Relaxed point defects in Ba19In9N9 (C2/m)

Each is one defect in a periodic cell, named by the atoms that it adds and removes. Nearby atoms may have rearranged, and its site needn't be the most stable one. Unless it was free, the lattice is the bulk crystal's, which may come from another functional.

One In vacancy (Ba76In35N36), relaxed in r2SCAN+rVV10:
147
Lattice="1.2643 -7.9445 -9.9507 -1.2643 -7.9445 9.9507 -28.6089 -3.9723 -0.0532" pbc="T T T"
Ba -9.745 -9.834 -9.365
N -25.799 -11.962 -8.938
Ba -2.337 -7.995 -8.605
Ba -23.911 -10.097 -8.213
Ba -17.735 -11.929 -8.002
N -12.001 -9.885 -8.031
N -4.697 -7.962 -7.332
Ba -7.249 -7.943 -6.86
Ba -21.191 -11.873 -6.786
Ba -14.48 -9.957 -6.795
In -0.447 -10.391 -6.489
Ba -11.396 -11.909 -6.432
Ba -26.419 -11.842 -6.358
Ba -11.339 -7.938 -6.322
N -23.72 -11.85 -6.087
Ba -3.954 -9.863 -5.705
Ba -3.989 -6.015 -5.729
In -18.603 -9.519 -5.463
N -13.853 -11.908 -5.147
N -13.499 -7.939 -4.856
In -8.718 -13.494 -4.56
In -8.722 -10.327 -4.557
In -8.733 -5.553 -4.566
Ba -23.393 -13.782 -4.258
Ba -23.424 -9.923 -4.272
In -1.003 -3.959 -4.225
In -0.846 -11.952 -3.897
N -3.61 -7.932 -3.894
Ba -16.015 -11.911 -3.682
Ba -0.906 -7.781 -3.697
In -20.241 -7.94 -3.599
Ba -15.951 -7.939 -3.566
In -20.273 -15.881 -3.544
In -26.911 -14.356 -3.444
In -6.348 -11.907 -3.279
In -26.847 -7.931 -3.288
In -6.384 -3.966 -3.276
Ba -12.872 -13.931 -3.205
Ba -12.874 -9.893 -3.208
Ba -6.152 -7.934 -3.21
Ba -12.878 -5.985 -3.209
Ba -20.119 -11.863 -3.148
N -22.686 -11.846 -2.672
In -9.266 -11.911 -2.133
In -9.303 -3.966 -2.147
N -15.351 -13.855 -1.971
N -15.354 -9.965 -1.969
Ba -9.615 -7.935 -1.999
N -15.358 -5.912 -1.967
Ba -3.389 -14.124 -1.83
Ba -3.376 -9.693 -1.838
Ba -3.439 -6.095 -1.821
In -25.259 -15.856 -1.46
Ba -25.016 -11.809 -1.363
In -25.083 -7.944 -1.223
N -11.906 -15.88 -1.11
N -11.904 -7.94 -1.108
N -1.499 -7.848 -1.092
N -5.229 -15.902 -0.839
N -5.223 -7.917 -0.84
Ba -17.621 -13.798 -0.654
N -19.736 -11.896 -0.639
Ba -17.603 -10.008 -0.636
Ba -17.602 -5.872 -0.631
N -19.741 -3.984 -0.634
Ba -21.783 -18.087 -0.492
Ba -21.782 -13.69 -0.485
Ba -21.77 -10.093 -0.45
Ba -21.77 -5.793 -0.442
Ba -28.597 -18.074 -0.081
Ba -28.59 -13.687 -0.082
Ba -14.219 -15.882 -0.027
Ba -14.401 -11.915 -0.026
Ba -28.601 -10.015 0.002
Ba -14.211 -7.942 -0.023
Ba -28.613 -5.857 0.004
Ba -14.402 -3.964 -0.025
Ba -6.821 -14.097 0.41
Ba -6.815 -9.726 0.404
Ba -6.845 -6.143 0.431
Ba -6.844 -1.792 0.428
N -8.881 -15.889 0.577
Ba -11.002 -13.99 0.592
Ba -10.998 -9.833 0.591
N -8.876 -7.932 0.574
Ba -11.007 -6.041 0.588
N -23.391 -11.917 0.776
N -23.398 -3.964 0.775
N -27.059 -11.857 1.011
N -16.714 -11.905 1.057
N -16.715 -3.974 1.057
In -3.401 -11.905 1.344
Ba -3.601 -7.883 1.344
In -3.281 -3.943 1.423
Ba -25.176 -13.726 1.751
Ba -25.168 -10.103 1.837
Ba -25.179 -5.775 1.843
N -13.266 -13.938 1.918
Ba -19 -11.894 1.945
N -13.26 -9.882 1.919
N -13.261 -5.993 1.922
In -19.356 -15.884 2.054
In -19.339 -7.942 2.129
N -5.961 -7.912 2.616
Ba -8.511 -7.938 3.089
In -22.255 -15.884 3.227
Ba -15.749 -13.865 3.156
In -1.768 -13.44 3.225
Ba -22.451 -11.948 3.167
In -1.763 -10.369 3.224
Ba -15.739 -9.955 3.158
Ba -15.734 -5.92 3.159
In -22.26 -7.935 3.258
In -1.736 -5.482 3.408
Ba -12.669 -11.913 3.515
In -8.391 -11.908 3.511
In -8.366 -3.963 3.522
In -27.898 -15.879 3.648
Ba -27.683 -11.963 3.596
Ba -12.596 -7.939 3.632
N -24.98 -11.968 3.867
In -27.772 -7.973 3.898
Ba -5.251 -9.855 4.221
Ba -5.222 -6.008 4.248
In -19.868 -14.305 4.487
In -19.915 -9.531 4.547
In -19.91 -6.348 4.545
N -15.126 -11.913 4.803
N -14.76 -7.939 5.096
In -9.999 -10.324 5.387
Ba -24.686 -13.896 5.68
Ba -24.651 -10.037 5.691
N -4.88 -7.937 6.055
Ba -17.284 -11.91 6.271
Ba -2.173 -8.074 6.253
Ba -17.215 -7.939 6.382
In -28.138 -9.465 6.561
Ba -14.139 -9.894 6.744
Ba -7.421 -7.941 6.739
Ba -21.381 -11.966 6.807
N -23.948 -11.975 7.282
N -16.618 -9.966 7.983
Ba -10.879 -7.938 7.953
Ba -4.704 -9.778 8.123
Ba -26.281 -12.03 8.587
N -2.768 -8.026 8.862
Ba -18.885 -10.025 9.299

One N vacancy (Ba76In36N35), relaxed in r2SCAN+rVV10:
147
Lattice="1.2643 -7.9445 -9.9507 -1.2643 -7.9445 9.9507 -28.6089 -3.9723 -0.0532" pbc="T T T"
Ba -9.704 -9.82 -9.418
N -25.771 -11.909 -8.937
Ba -2.293 -7.946 -8.638
Ba -23.927 -10.107 -8.127
Ba -17.729 -11.921 -8.024
N -12.005 -9.828 -8.046
N -4.716 -7.937 -7.378
Ba -14.51 -9.936 -6.865
Ba -7.255 -7.956 -6.87
Ba -21.175 -11.898 -6.752
In -0.488 -10.44 -6.643
Ba -11.443 -11.923 -6.548
Ba -11.336 -7.838 -6.446
Ba -26.437 -11.915 -6.278
N -23.695 -11.913 -6.043
Ba -3.966 -9.865 -5.763
Ba -3.972 -6.023 -5.749
In -18.535 -9.558 -5.337
N -13.897 -11.885 -5.148
N -13.475 -7.887 -4.888
In -8.812 -10.335 -4.606
In -8.754 -5.565 -4.591
Ba -23.405 -13.85 -4.237
Ba -23.394 -10.007 -4.223
In -0.814 -11.928 -3.974
In -0.813 -3.977 -3.967
Ba -16.082 -12.025 -3.878
N -3.653 -7.949 -3.938
Ba -0.915 -7.948 -3.715
In -20.201 -15.87 -3.542
Ba -12.465 -9.89 -3.5
In -20.215 -7.994 -3.506
Ba -15.767 -7.963 -3.541
In -6.394 -11.894 -3.385
In -26.876 -14.415 -3.341
In -26.866 -9.43 -3.336
In -26.864 -6.47 -3.34
In -6.377 -3.982 -3.317
Ba -12.855 -13.895 -3.197
Ba -6.17 -7.95 -3.243
Ba -20.15 -11.965 -3.105
Ba -12.79 -6.014 -3.124
N -22.655 -11.941 -2.597
In -9.24 -11.966 -2.173
N -15.333 -6.001 -2.072
In -9.276 -4.016 -2.136
N -15.405 -13.648 -2.028
Ba -9.615 -7.921 -1.975
Ba -3.414 -14.079 -1.856
Ba -3.418 -9.759 -1.871
Ba -3.419 -6.145 -1.863
In -25.233 -15.886 -1.359
N -12.024 -8.229 -1.402
In -25.243 -7.95 -1.352
Ba -25.099 -11.935 -1.338
N -11.921 -15.855 -1.161
N -1.571 -7.951 -1.05
N -5.251 -15.883 -0.868
N -5.259 -7.963 -0.865
Ba -17.63 -5.894 -0.674
Ba -17.59 -13.767 -0.628
Ba -17.918 -10.091 -0.584
N -19.677 -4.005 -0.644
Ba -21.813 -18.089 -0.471
N -19.724 -11.812 -0.54
Ba -21.85 -13.7 -0.412
Ba -21.904 -10.104 -0.409
Ba -21.815 -5.766 -0.446
Ba -14.21 -15.941 -0.055
Ba -14.407 -3.939 -0.086
Ba -0.002 -14.053 0.012
Ba -0.016 -9.782 0.01
Ba -0.016 -6.118 0.009
Ba -0.003 -1.824 0.011
Ba -14.33 -12.013 0.115
Ba -14.063 -7.817 0.108
Ba -6.8 -14.105 0.425
Ba -6.792 -9.743 0.408
Ba -6.765 -6.169 0.415
Ba -6.812 -1.791 0.392
Ba -10.96 -13.99 0.539
N -8.949 -15.883 0.566
Ba -11.002 -9.862 0.554
N -8.981 -7.909 0.609
N -23.391 -11.937 0.843
Ba -10.719 -5.906 0.801
N -23.353 -3.964 0.832
N -27.057 -11.924 1.022
N -16.743 -11.793 1.007
N -16.663 -4.016 1.074
In -3.385 -11.917 1.329
Ba -3.539 -7.964 1.311
In -3.383 -3.977 1.325
N -13.384 -13.825 1.803
Ba -25.23 -13.735 1.841
Ba -25.239 -10.12 1.839
N -13.127 -6.059 1.785
Ba -25.191 -5.774 1.825
N -13.259 -9.856 1.901
Ba -18.999 -11.992 2.058
In -19.362 -8.01 2.086
In -19.273 -15.931 2.164
N -5.966 -7.969 2.568
Ba -15.77 -9.924 3.087
Ba -8.495 -8.024 3.114
Ba -15.732 -5.94 3.135
Ba -15.772 -13.858 3.232
Ba -22.467 -11.928 3.208
In -22.16 -15.868 3.327
In -1.76 -13.402 3.31
In -1.745 -10.445 3.312
In -22.234 -7.933 3.296
In -1.753 -5.456 3.307
Ba -12.685 -11.877 3.537
In -8.401 -11.912 3.507
In -8.401 -3.947 3.47
Ba -27.72 -11.924 3.694
Ba -12.558 -7.956 3.66
In -27.804 -15.903 3.945
N -24.974 -11.923 3.911
In -27.805 -7.945 3.938
Ba -5.215 -9.878 4.209
Ba -5.228 -6.034 4.189
In -19.828 -6.372 4.491
In -19.758 -14.36 4.636
In -19.853 -9.533 4.56
N -15.137 -11.83 4.761
N -14.771 -7.846 5.068
In -10.045 -5.549 5.296
In -10.025 -10.351 5.415
Ba -24.656 -13.845 5.726
Ba -24.649 -10 5.719
N -4.913 -7.939 6.013
Ba -2.178 -7.943 6.245
Ba -17.265 -11.903 6.258
Ba -17.18 -7.928 6.402
In -28.12 -9.427 6.608
Ba -14.125 -9.879 6.684
Ba -7.427 -7.925 6.716
Ba -21.369 -11.95 6.809
N -23.909 -11.92 7.337
Ba -10.867 -7.926 7.911
N -16.603 -9.959 8.01
Ba -4.685 -9.748 8.095
Ba -26.337 -11.92 8.607
N -2.831 -7.938 8.902
Ba -18.921 -10.023 9.27
